Relaxed point defects in AgTaP4O13 (P212121)

Each is one defect in a periodic cell, named by the atoms that it adds and removes. Nearby atoms may have rearranged, and its site needn't be the most stable one. Unless it was free, the lattice is the bulk crystal's, which may come from another functional.

One interstitial Be atom (Ag8BeO104P32Ta8, charge +2), loosely relaxed in r2SCAN:
153
Lattice="7.0985 -8.304 0 -7.0985 -8.304 0 0 0 -17.4578" pbc="T T T"
O 3.812 -6.272 -17.372
Ag -2.392 -10.415 -17.322
O -3.581 -6.445 -17.215
Ag -1.301 -2.296 -17.073
Be 0.779 -11.484 -16.522
O 4.563 -8.553 -16.473
P -0.588 -5.591 -16.204
O -3.17 -8.731 -16.099
P 4.238 -7.168 -16.146
O -1.407 -4.384 -16.124
O 2.943 -3.504 -16.066
P -0.251 -13.983 -16.046
O 0.424 -9.995 -15.951
P -2.99 -7.283 -15.996
O -1.444 -6.921 -15.987
O 2.331 -11.717 -15.917
O 0.62 -1.132 -15.938
O -0.296 -12.509 -15.808
O -1.598 -14.64 -15.622
O 0.866 -14.687 -15.336
O 0.586 -5.716 -15.256
O 3.196 -6.979 -15.078
O -3.602 -6.662 -14.753
P 2.875 -3.39 -14.606
P 0.554 -9.614 -14.505
P 0.757 -1.312 -14.486
P 2.64 -11.612 -14.445
O 0.912 -8.165 -14.258
O 4.043 -11.145 -14.099
O 1.64 -2.55 -14.058
O -3.014 -11.022 -13.944
O 1.718 -10.464 -13.832
Ta 1.762 -6.424 -13.797
O 2.668 -4.711 -13.822
O -0.56 -1.661 -13.769
O 2.282 -12.873 -13.67
O -0.656 -9.939 -13.66
O -5.694 -8.42 -13.741
Ta -5.216 -6.535 -13.576
O 0.326 -14.37 -12.587
O 0.475 -5.835 -12.514
Ta -1.915 -2.314 -12.535
O -1.176 -12.434 -12.379
Ta -1.959 -10.628 -12.366
O 4.536 -8.792 -12.436
O -1.302 -4.169 -12.422
O 2.772 -7.134 -12.33
O -2.674 -8.823 -12.184
O 5.051 -6.395 -12.218
O -1.761 -6.578 -12.108
O -4.163 -6.876 -12.034
P -0.843 -13.794 -11.737
P -0.764 -5.421 -11.69
P 4.099 -7.539 -11.643
P -2.867 -7.495 -11.424
O 3.683 -11.078 -11.332
O -3.423 -11.239 -11.23
O -0.719 -1.948 -11.018
O -0.741 -10.273 -10.858
O -0.589 -13.807 -10.295
O -5.964 -8.653 -10.294
O 1.113 -8.618 -10.328
O 1.399 -2.894 -10.267
O 1.46 -11.156 -10.241
O 4.107 -7.656 -10.19
O -0.55 -5.288 -10.248
P 2.974 -11.603 -10.082
P 0.456 -1.626 -10.097
P 0.499 -9.911 -10.041
O -2.824 -7.567 -9.97
P 2.878 -3.383 -10.004
O -4.028 -4.735 -9.835
O 2.941 -4.812 -9.716
Ag -5.536 -6.592 -9.07
Ag 1.426 -6.596 -9.081
O -3.707 -10.723 -8.858
O 3.547 -10.675 -8.93
O -0.12 -1.868 -8.638
O 0.049 -10.131 -8.535
Ag 4.956 -6.062 -8.434
Ag -2.03 -5.899 -8.314
O -0.543 -7.759 -7.76
O 6.567 -7.784 -7.779
P -0.608 -0.906 -7.465
O 0.875 -13.279 -7.402
P -3.044 -10.953 -7.424
P 3.992 -10.886 -7.414
P -0.602 -9.181 -7.436
O 0.764 -4.947 -7.361
O -2.363 -12.233 -7.275
O -2.096 -9.687 -7.327
O 4.996 -9.668 -7.22
O -3.937 -7.155 -7.167
O 3.044 -7.206 -7.233
O -2.511 -3.886 -7.132
O 2.769 -10.465 -6.61
O -4.183 -10.619 -6.471
O 0.19 -1.375 -6.253
O 0.09 -9.614 -6.148
P 0.835 -13.327 -5.944
P 0.78 -5.033 -5.903
P 2.9 -7.087 -5.779
P -4.168 -7.083 -5.721
O 1.991 -14.191 -5.267
O -0.415 -13.982 -5.299
O 2.009 -5.866 -5.302
O -0.438 -5.746 -5.256
O 0.969 -11.981 -5.207
O -4.782 -8.348 -5.082
O 2.306 -8.31 -5.051
O 0.93 -3.703 -5.141
Ta -5.449 -10.196 -5.01
Ta 1.622 -10.154 -5.012
O 4.227 -6.774 -5.034
O -2.923 -6.759 -4.862
O -2.31 -12.485 -3.98
O 3.035 -10.84 -3.87
Ta -1.607 -14.304 -3.841
O -2.193 -4.152 -3.812
O -4.129 -10.831 -3.728
Ta -1.561 -6.031 -3.727
O -1.845 -10.091 -3.498
O 6.261 -7.748 -3.453
O 0.559 -1.46 -3.468
O 5.23 -9.986 -3.449
O 0.58 -9.785 -3.413
O -0.915 -7.831 -3.373
P -2.802 -11.296 -3.121
P 4.303 -11.233 -3.104
P -0.708 -9.232 -2.763
P -0.678 -0.836 -2.808
O -0.081 -5.381 -2.564
O -0.225 -13.483 -2.476
O 4.232 -6.31 -2.322
O -2.774 -6.208 -2.099
O -2.841 -11.627 -1.688
O 4.114 -11.436 -1.652
O 2.014 -13.928 -1.518
O -4.42 -8.08 -1.543
O 2.13 -5.4 -1.469
O -0.777 -9.307 -1.303
O 2.485 -7.908 -1.346
P -3.944 -6.719 -1.288
P 3.137 -6.598 -1.324
P 0.631 -4.94 -1.307
O -0.675 -0.819 -1.342
P 0.595 -13.332 -1.235
O 0.577 -3.52 -0.961
O 0.756 -11.965 -0.641
Ag -5.205 -9.957 -0.459
Ag 3.031 -9.923 -0.361
O 0.036 -5.891 -0.177
O -0.081 -14.288 -0.136

One interstitial Be atom (Ag8BeO104P32Ta8), loosely relaxed in r2SCAN:
153
Lattice="7.0985 -8.304 0 -7.0985 -8.304 0 0 0 -17.4578" pbc="T T T"
O 3.747 -6.771 -17.39
O -3.589 -6.48 -17.331
Ag -2.051 -10.872 -17.008
Ag -1.602 -2.153 -16.966
Be 1.149 -11.564 -16.574
O 3.418 -9.081 -16.385
O -3.127 -8.784 -16.278
P -0.662 -5.573 -16.174
P 4.07 -7.757 -16.116
P -3.063 -7.335 -16.084
O 2.771 -3.438 -16.055
P -0.157 -13.182 -16.046
O 0.596 -10.125 -16.021
O -1.424 -4.337 -16.024
O 0.578 -1.385 -16.017
O -1.622 -12.988 -15.896
O 2.579 -11.838 -15.875
O -1.546 -6.88 -15.932
O 5.488 -7.708 -15.783
O 0.57 -5.772 -15.317
O 3.181 -6.986 -15.058
O 0.506 -14.2 -15.038
O -3.834 -6.744 -14.923
P 0.695 -9.689 -14.586
P 2.818 -3.349 -14.595
P 0.699 -1.316 -14.562
P 2.805 -11.66 -14.406
O 0.934 -8.229 -14.318
O 4.189 -11.18 -14.019
O -2.985 -11.063 -14
O -5.925 -8.292 -13.955
O 1.727 -2.372 -13.968
O 1.867 -10.483 -13.869
Ta 1.806 -6.451 -13.888
O -0.533 -10.111 -13.787
O 2.549 -4.652 -13.811
O -0.56 -1.689 -13.757
Ta -5.392 -6.455 -13.656
O 2.436 -12.878 -13.571
O 0.401 -5.987 -12.59
Ta -1.896 -10.581 -12.483
Ta -1.843 -2.276 -12.469
O 4.509 -8.792 -12.385
O -2.456 -8.717 -12.406
O 0.39 -14.295 -12.325
O -1.226 -12.421 -12.323
O 2.766 -7.086 -12.324
O -1.077 -4.054 -12.279
O -4.246 -7.041 -12.177
O 5.094 -6.415 -12.169
O -1.967 -6.311 -12.172
P -0.722 -5.449 -11.708
P -0.874 -13.754 -11.63
P -2.895 -7.465 -11.586
P 4.075 -7.512 -11.627
O 3.718 -11.12 -11.304
O -3.429 -11.005 -11.307
O -0.681 -10.212 -10.941
O -0.679 -1.782 -10.933
O -0.472 -5.475 -10.259
O -0.741 -13.691 -10.168
O 1.461 -11.17 -10.236
O -5.874 -8.573 -10.17
O 1.183 -8.631 -10.224
O 4.054 -7.625 -10.17
O 1.437 -2.813 -10.222
P -4.146 -11.569 -10.087
P 2.973 -11.624 -10.079
O -2.805 -7.635 -10.136
P 0.507 -9.91 -10.045
P 0.515 -1.535 -10.024
O 3.04 -4.708 -9.883
O -4.053 -4.756 -9.808
Ag 1.553 -6.552 -9.096
Ag 1.479 -14.808 -9.047
O -3.56 -10.677 -8.913
O 3.539 -10.695 -8.92
O -0.036 -10.173 -8.565
O -0.048 -1.819 -8.559
Ag -2.067 -5.978 -8.432
Ag 4.886 -5.994 -8.394
O -0.539 -7.783 -7.76
O 6.507 -7.744 -7.763
P -3.101 -10.903 -7.408
P 4.017 -10.918 -7.422
P -0.593 -9.204 -7.43
O 0.911 -4.934 -7.356
P -0.631 -0.86 -7.431
O 0.83 -13.269 -7.314
O -2.081 -9.7 -7.216
O 4.987 -9.677 -7.231
O 3.14 -7.151 -7.154
O -3.932 -7.088 -7.16
O -2.451 -3.908 -7.174
O -2.526 -12.216 -7.139
O -4.316 -10.468 -6.604
O 2.803 -10.528 -6.594
O 0.163 -9.624 -6.173
O 0.116 -1.283 -6.172
P 0.828 -13.315 -5.854
P 0.863 -5.001 -5.898
P -4.122 -7.024 -5.707
P 2.976 -7.049 -5.698
O -0.375 -5.706 -5.288
O 2.049 -14.133 -5.224
O -0.389 -13.975 -5.178
O 2.058 -5.838 -5.238
O 0.975 -3.652 -5.156
O 0.977 -11.96 -5.139
O -4.762 -8.279 -5.078
Ta -5.462 -10.112 -5.016
Ta 1.675 -10.148 -4.999
O 2.357 -8.307 -5.047
O -2.85 -6.734 -4.881
O 4.262 -6.747 -4.907
O 3.103 -10.838 -3.877
O -4.05 -10.74 -3.876
O -2.28 -12.423 -3.835
O -2.105 -4.13 -3.794
Ta -1.58 -14.245 -3.674
Ta -1.469 -6.013 -3.727
O -1.783 -10.041 -3.483
O 5.292 -9.963 -3.458
O 0.638 -9.784 -3.399
O -0.822 -7.817 -3.372
O 0.607 -1.39 -3.428
O 6.271 -7.705 -3.317
P -2.809 -11.179 -3.092
P 4.375 -11.211 -3.092
P -0.64 -9.209 -2.738
P -0.647 -0.82 -2.737
O 0.041 -5.417 -2.581
O -0.195 -13.409 -2.416
O -2.692 -6.227 -2.156
O 4.221 -6.162 -2.221
O 2.357 -7.824 -1.831
O 2.052 -14.059 -1.722
O -3.031 -11.342 -1.652
O -4.269 -8.172 -1.678
O 4.166 -11.385 -1.643
P -3.886 -6.79 -1.4
O -0.697 -9.305 -1.281
P 3.09 -6.659 -1.317
P 0.619 -4.938 -1.252
O -0.681 -0.869 -1.281
P 0.74 -13.332 -1.227
O 2.121 -5.403 -1.176
O 0.521 -3.507 -0.981
Ag 2.461 -9.884 -0.889
O 1.1 -11.932 -0.772
Ag -5.027 -10.063 -0.415
O -0.153 -5.858 -0.203
O 0.149 -14.118 -0.035

One interstitial Co atom (Ag8CoO104P32Ta8, charge +3, atomic moments summing to 2 μB), loosely relaxed in r2SCAN:
153
Lattice="7.0985 -8.304 0 -7.0985 -8.304 0 0 0 -17.4578" pbc="T T T"
O 0.134 -14.283 -17.448
Ag 0.606 -10.369 -17.407
O 3.481 -6.574 -17.413
O 0.148 -6.177 -17.337
Ag -0.738 -2.4 -17.17
Ag -2.147 -10.696 -17.102
O -3.025 -8.802 -16.203
O 4.046 -8.786 -16.247
P -3.016 -7.344 -16.163
P -0.614 -13.894 -16.101
O -1.287 -12.602 -16.148
O 2.924 -11.343 -16.149
P 4.014 -7.312 -16.106
O -1.158 -4.337 -16.121
P -0.538 -5.661 -15.998
O 2.76 -3.301 -16.032
O 5.488 -6.817 -15.936
O 0.524 -0.984 -15.771
O 0.681 -8.987 -15.745
O -1.602 -6.797 -15.717
O -4.032 -6.714 -15.227
O 0.409 -14.113 -15.016
O 3.188 -6.777 -14.974
O 0.503 -5.85 -14.918
P 2.975 -11.355 -14.658
P -4.192 -11.445 -14.58
P 0.827 -9.285 -14.306
P 0.792 -1.066 -14.329
O -2.797 -11.045 -14.066
O 4.336 -11.011 -14.052
O 2.52 -12.676 -14.045
O 2.031 -10.27 -14.006
O -5.09 -10.307 -13.947
O 2.535 -4.403 -13.774
O -5.927 -8.032 -13.666
Ta -5.222 -6.209 -13.728
O -0.361 -9.989 -13.645
O 1.169 -8.046 -13.472
Ta 1.893 -6.212 -13.522
O -0.342 -1.676 -13.48
Ta -1.823 -10.528 -12.467
O -2.545 -8.71 -12.468
O 4.592 -8.706 -12.367
O -3.869 -6.646 -12.44
Ta -1.834 -2.237 -12.387
O 0.768 -13.879 -12.268
O -1.462 -14.817 -12.157
O -1.16 -12.358 -12.212
O 3.207 -6.687 -12.215
O -1.456 -6.566 -12.107
O 0.735 -5.578 -12.123
O -1.233 -4.099 -12.148
P -2.752 -7.4 -11.684
P -0.581 -13.633 -11.58
P 4.429 -7.39 -11.582
P -0.649 -5.357 -11.491
O -3.383 -11.015 -11.337
O 3.642 -11.015 -11.345
O -0.716 -10.003 -10.911
O -0.776 -1.824 -10.773
O 1.474 -2.625 -10.266
O 1.423 -10.962 -10.243
O -6.071 -8.411 -10.201
O -2.909 -7.531 -10.235
O -0.51 -13.625 -10.1
P -4.147 -11.483 -10.104
P 2.902 -11.511 -10.106
O 1.129 -8.422 -10.115
O 4.419 -7.508 -10.124
P 0.468 -9.72 -9.998
O -0.607 -5.357 -10.01
P 0.465 -1.438 -9.974
O 2.902 -12.952 -9.857
O 2.937 -4.615 -9.825
Ag 1.257 -14.727 -8.97
O -3.51 -10.599 -8.947
O 3.542 -10.641 -8.941
Ag 1.276 -6.375 -8.931
O -0.094 -10.054 -8.547
Ag -2.324 -6.011 -8.5
Ag 4.882 -5.911 -8.46
O 0.048 -1.746 -8.473
O -0.645 -7.725 -7.603
O 6.467 -7.746 -7.561
P 4.028 -10.972 -7.465
P -3.107 -10.913 -7.442
P -0.658 -9.167 -7.357
O -4.19 -7.072 -7.398
O 2.959 -6.969 -7.375
O 0.69 -13.156 -7.295
O -2.444 -3.977 -7.296
P -0.627 -0.884 -7.319
O -2.499 -12.227 -7.227
O 4.991 -9.742 -7.199
O 0.651 -4.864 -7.232
O -2.135 -9.694 -7.142
O 2.806 -10.671 -6.605
O -4.358 -10.569 -6.648
O 0.135 -9.67 -6.154
O 0.099 -1.379 -6.074
P -4.229 -7.035 -5.916
P 2.864 -7.022 -5.9
P 0.765 -13.29 -5.84
P 0.739 -4.973 -5.777
O 2.003 -14.154 -5.329
O 2.369 -8.346 -5.302
O -2.863 -6.744 -5.288
O 1.91 -5.932 -5.271
O -0.419 -14.016 -5.161
O -4.776 -8.297 -5.23
O 4.191 -6.72 -5.191
O 0.961 -11.982 -5.048
Ta -5.395 -10.152 -5.008
Ta 1.691 -10.166 -5.049
O -0.478 -5.565 -5.035
O 1.04 -3.671 -5.017
O -3.888 -10.733 -3.944
O 3.151 -10.701 -3.871
Ta -1.672 -14.521 -3.807
Ta -1.765 -6.221 -3.782
O -2.361 -12.693 -3.704
O 5.966 -8.103 -3.669
O -1.031 -8.017 -3.737
O -2.594 -4.438 -3.578
O -1.534 -10.418 -3.47
O 0.753 -9.651 -3.423
O -1.547 -2.238 -3.434
O 0.719 -1.394 -3.37
P -2.76 -11.339 -3.09
P 4.253 -11.342 -3.036
P -0.634 -9.248 -2.895
P -0.682 -1.025 -2.857
O -3.182 -6.87 -2.541
O -0.285 -14.177 -2.415
O 4.071 -6.646 -2.366
O -0.592 -5.787 -2.226
O -3.074 -11.398 -1.656
O 1.714 -6.419 -1.725
O 3.999 -11.323 -1.566
O 2.048 -13.988 -1.512
O 6.249 -9.188 -1.399
O -0.759 -9.055 -1.443
P 3.057 -7.149 -1.38
P -4.135 -6.981 -1.371
P 0.55 -13.534 -1.325
O 0.476 -12.071 -1.283
O 2.857 -8.618 -1.325
P 0.526 -5.471 -1.251
O -4.911 -8.207 -1.226
O 0.901 -4.063 -1.129
Ag -5.06 -10.332 -0.438
Co 3.507 -10.111 -0.141
O -3.231 -6.618 -0.107

One interstitial Co atom (Ag8CoO104P32Ta8, charge +1, atomic moments summing to 2 μB), loosely relaxed in r2SCAN:
153
Lattice="7.0985 -8.304 0 -7.0985 -8.304 0 0 0 -17.4578" pbc="T T T"
O 3.583 -6.292 -17.45
O 0.277 -5.898 -17.428
Co 0.095 -10.62 -17.286
O -3.425 -6.413 -17.345
Ag -2.585 -10.562 -17.247
Ag -1.448 -2.159 -17.052
O 4.61 -8.392 -16.389
P 4.148 -7.027 -16.153
O -1.26 -4.26 -16.171
P -0.398 -13.668 -16.061
O -3.097 -8.66 -16.136
P -2.962 -7.208 -16.052
P -0.51 -5.509 -16.094
O -0.467 -12.198 -15.988
O 2.671 -11.638 -16.036
O 2.815 -3.418 -16.001
O -1.447 -6.783 -15.91
O 0.331 -9.347 -15.806
O 0.585 -1.081 -15.828
O -1.804 -14.309 -15.727
O 0.609 -14.344 -15.162
O 3.091 -6.849 -15.08
O 0.529 -5.644 -15.005
O -3.716 -6.556 -14.908
P 2.788 -11.467 -14.579
P -4.177 -11.558 -14.544
P 0.648 -9.394 -14.368
P 0.799 -1.169 -14.379
O 4.181 -11.068 -14.06
O -2.845 -10.993 -14.025
O 1.93 -10.248 -14.021
O 1.852 -2.263 -13.927
O 2.324 -12.681 -13.754
O 0.968 -8.024 -13.772
O -5.776 -8.181 -13.719
O 2.692 -4.54 -13.728
Ta -5.212 -6.299 -13.615
Ta 1.829 -6.281 -13.625
O -0.441 -1.638 -13.594
O -0.423 -10.008 -13.469
Ta -1.888 -2.28 -12.474
Ta -1.898 -10.584 -12.368
O 4.549 -8.763 -12.391
O 0.548 -14.122 -12.338
O -2.609 -8.763 -12.286
O 0.644 -5.631 -12.254
O -1.294 -4.145 -12.345
O -1.207 -12.415 -12.235
O 2.977 -6.919 -12.231
O -3.996 -6.728 -12.191
O -1.559 -6.59 -12.09
O 5.35 -6.488 -12.125
P -0.73 -13.718 -11.572
P 4.247 -7.493 -11.57
P -0.71 -5.351 -11.582
P -2.79 -7.435 -11.519
O -3.479 -11.145 -11.316
O 3.657 -11.038 -11.317
O -0.756 -1.942 -10.879
O -0.824 -10.208 -10.736
O 1.424 -11.064 -10.236
O -5.995 -8.618 -10.236
O 1.031 -8.539 -10.221
O 1.408 -2.855 -10.206
O -0.574 -13.696 -10.115
P -4.194 -11.65 -10.069
P 2.928 -11.56 -10.085
O 4.239 -7.652 -10.121
O -2.838 -7.532 -10.064
O -0.639 -5.214 -10.123
P 0.442 -9.849 -9.965
P 0.451 -1.602 -10.018
O 2.981 -12.999 -9.849
O 2.961 -4.782 -9.807
Ag -5.577 -6.53 -9.092
Ag 1.342 -6.487 -9.062
O -3.569 -10.741 -8.927
O 3.524 -10.668 -8.911
O -0.062 -1.858 -8.536
O 0.047 -10.128 -8.45
Ag 4.938 -6.097 -8.365
Ag -2.047 -5.985 -8.293
O 6.563 -7.8 -7.646
O -0.572 -7.816 -7.524
P -3.068 -11.017 -7.443
P 3.992 -10.922 -7.414
P -0.612 -0.929 -7.371
O 0.929 -13.221 -7.324
P -0.62 -9.258 -7.3
O 2.908 -7.27 -7.322
O -4.013 -7.2 -7.285
O 0.598 -4.966 -7.289
O -2.413 -12.305 -7.238
O -2.12 -9.765 -7.221
O 4.981 -9.697 -7.194
O -2.502 -3.921 -7.16
O -4.299 -10.706 -6.602
O 2.771 -10.537 -6.585
O 0.14 -1.435 -6.146
O 0.065 -9.786 -6.045
P 0.888 -13.378 -5.874
P 2.841 -7.137 -5.863
P -4.145 -7.17 -5.825
P 0.729 -5.073 -5.838
O 2.01 -5.889 -5.354
O -0.373 -14.067 -5.295
O -5.048 -5.992 -5.271
O -4.732 -8.441 -5.182
O 4.199 -6.834 -5.195
O 2.248 -8.342 -5.102
O -2.831 -6.923 -5.06
O -0.411 -5.799 -5.092
O 0.921 -3.751 -5.071
O 1.073 -12.086 -5.046
Ta -5.408 -10.265 -5.016
Ta 1.678 -10.225 -4.965
Ta -1.611 -14.536 -3.9
O -2.213 -12.658 -3.864
O -3.974 -10.924 -3.889
O 3.164 -10.747 -3.844
O -2.452 -4.406 -3.805
O 6.064 -8.085 -3.706
Ta -1.671 -6.202 -3.703
O -1.546 -2.168 -3.502
O -1.723 -10.29 -3.361
O 0.745 -1.445 -3.402
O 0.675 -9.831 -3.345
O -0.94 -7.985 -3.348
P -2.77 -11.449 -3.095
P 4.336 -11.389 -3.08
P -0.639 -1.02 -2.88
P -0.633 -9.345 -2.715
O -0.19 -14.134 -2.535
O 4.197 -6.515 -2.388
O -3.05 -6.562 -2.302
O -0.418 -5.533 -2.317
O 1.971 -5.731 -1.759
O -3.028 -11.716 -1.673
O 4.151 -11.497 -1.626
O 2.007 -13.808 -1.422
P 0.473 -13.441 -1.375
O 6.345 -9.166 -1.428
O 2.543 -8.169 -1.398
P 3.08 -6.806 -1.411
O 0.321 -11.982 -1.316
O -4.846 -8.031 -1.286
P -4.13 -6.76 -1.266
P 0.608 -5.081 -1.295
O -0.655 -9.336 -1.236
O 0.715 -3.638 -1.119
Ag -5.388 -10.037 -0.354
Ag 2.729 -10.126 -0.282
O -0.085 -14.191 -0.079

One interstitial Co atom (Ag8CoO104P32Ta8, charge +2, atomic moments summing to 2.9 μB), loosely relaxed in r2SCAN:
153
Lattice="7.0985 -8.304 0 -7.0985 -8.304 0 0 0 -17.4578" pbc="T T T"
Ag -2.935 -10.44 -17.436
Co -0.048 -10.723 -17.297
O -3.607 -6.473 -17.234
Ag -1.468 -2.182 -17.029
O 4.446 -8.487 -16.317
O -1.334 -4.3 -16.208
P -0.366 -13.722 -16.124
O -0.637 -12.261 -16.132
O 2.647 -11.574 -16.055
O -3.065 -8.722 -16.12
P 4.169 -7.062 -16.133
P -0.545 -5.527 -16.144
P -2.971 -7.263 -16.014
O -1.453 -6.831 -16.004
O 2.78 -3.431 -15.992
O 0.419 -9.477 -15.898
O 0.501 -0.989 -15.831
O -1.642 -14.53 -15.704
O 0.742 -14.204 -15.237
O 3.128 -6.712 -15.096
O 0.489 -5.648 -15.051
O -3.642 -6.654 -14.807
P 2.825 -11.442 -14.596
P -4.224 -11.527 -14.54
P 0.654 -9.43 -14.425
P 0.757 -1.1 -14.388
O 4.206 -10.994 -14.106
O -2.878 -11.014 -14.009
O -5.233 -10.448 -13.977
O 1.892 -10.297 -13.989
O 0.98 -8.032 -13.925
O 2.451 -12.689 -13.779
O -5.853 -8.097 -13.738
Ta 1.796 -6.256 -13.66
O 2.555 -4.469 -13.69
O -0.491 -9.975 -13.591
Ta -5.196 -6.262 -13.597
O -0.445 -1.611 -13.585
Ta -1.894 -2.248 -12.467
O 0.513 -14.03 -12.416
Ta -1.918 -10.54 -12.379
O 4.535 -8.735 -12.393
O -1.276 -4.106 -12.351
O -2.634 -8.721 -12.322
O 2.958 -6.899 -12.29
O 0.579 -5.705 -12.289
O -1.251 -12.369 -12.225
O 5.334 -6.454 -12.156
O -4.08 -6.733 -12.12
O -1.657 -6.528 -12.087
P -0.752 -13.682 -11.595
P 4.226 -7.453 -11.596
P -0.744 -5.337 -11.588
P -2.834 -7.425 -11.502
O -3.447 -11.043 -11.254
O 3.641 -11.033 -11.35
O -0.793 -1.9 -10.859
O -0.753 -10.129 -10.837
O 1.388 -2.825 -10.266
O 1.436 -11.059 -10.222
O -6.017 -8.589 -10.235
O 1.106 -8.521 -10.198
O -0.554 -13.694 -10.145
P -4.218 -11.61 -10.063
P 2.937 -11.563 -10.103
O -2.845 -7.57 -10.05
O 4.198 -7.584 -10.145
O -0.642 -5.201 -10.132
P 0.477 -9.82 -9.986
P 0.436 -1.577 -10.02
O 2.992 -13.005 -9.883
O 2.955 -4.751 -9.868
Ag -5.498 -6.568 -9.081
Ag 1.367 -6.449 -9.077
O 3.577 -10.688 -8.939
O -3.696 -10.733 -8.847
O -0.008 -10.117 -8.501
O -0.032 -1.863 -8.528
Ag 4.989 -6.121 -8.378
Ag -2.043 -6.003 -8.294
O 6.582 -7.829 -7.584
O -0.583 -7.813 -7.525
O 0.961 -13.299 -7.359
P -3.07 -11.038 -7.417
P 4.011 -10.953 -7.433
O -2.373 -12.313 -7.298
P -0.643 -9.258 -7.327
O 2.911 -7.261 -7.333
O 0.656 -4.932 -7.283
P -0.59 -0.964 -7.344
O -2.139 -9.767 -7.225
O 5.002 -9.737 -7.181
O -3.94 -7.239 -7.194
O -2.5 -3.957 -7.164
O 2.768 -10.567 -6.63
O -4.235 -10.778 -6.466
O 0.063 -9.803 -6.086
O 0.162 -1.5 -6.127
P 0.888 -13.421 -5.908
P 2.832 -7.164 -5.874
P 0.736 -5.091 -5.834
P -4.143 -7.208 -5.744
O -0.396 -14.082 -5.339
O 1.988 -5.942 -5.328
O 4.192 -6.862 -5.196
O -5.078 -6.029 -5.244
O -0.444 -5.832 -5.157
O 1.049 -12.114 -5.103
O -4.751 -8.481 -5.123
O 2.26 -8.388 -5.129
Ta 1.668 -10.263 -5.025
O 0.921 -3.801 -5.006
Ta 1.682 -2.003 -4.955
O -2.878 -6.948 -4.895
O -2.266 -12.648 -3.953
Ta -1.625 -14.517 -3.944
O 3.13 -10.831 -3.892
O -2.378 -4.4 -3.756
O -4.029 -10.929 -3.713
O 6.12 -8.028 -3.692
Ta -1.604 -6.195 -3.676
O -1.637 -2.08 -3.499
O -1.724 -10.279 -3.426
O 0.691 -9.879 -3.362
O 0.695 -1.482 -3.36
O -0.888 -7.992 -3.286
P -2.735 -11.46 -3.102
P 4.309 -11.383 -3.082
P -0.676 -0.991 -2.872
P -0.61 -9.386 -2.741
O -0.216 -13.972 -2.579
O 4.202 -6.527 -2.42
O -0.232 -5.523 -2.42
O -2.835 -6.488 -2.114
O -2.769 -11.787 -1.661
O 4.095 -11.472 -1.63
O 2.1 -5.565 -1.648
O 2.038 -13.942 -1.544
P 0.553 -13.463 -1.4
O 6.281 -9.121 -1.418
O -4.623 -8.144 -1.427
P 3.121 -6.743 -1.389
O -0.649 -9.464 -1.251
O 2.468 -8.057 -1.338
P -4.033 -6.816 -1.266
P 0.658 -5.028 -1.3
O 0.565 -11.996 -1.204
O 0.654 -3.587 -1.084
Ag -5.644 -9.889 -0.393
Ag 2.814 -10.021 -0.268
O -0.027 -14.243 -0.137
O 3.766 -6.294 -0.004
O 0.253 -5.886 -0.022
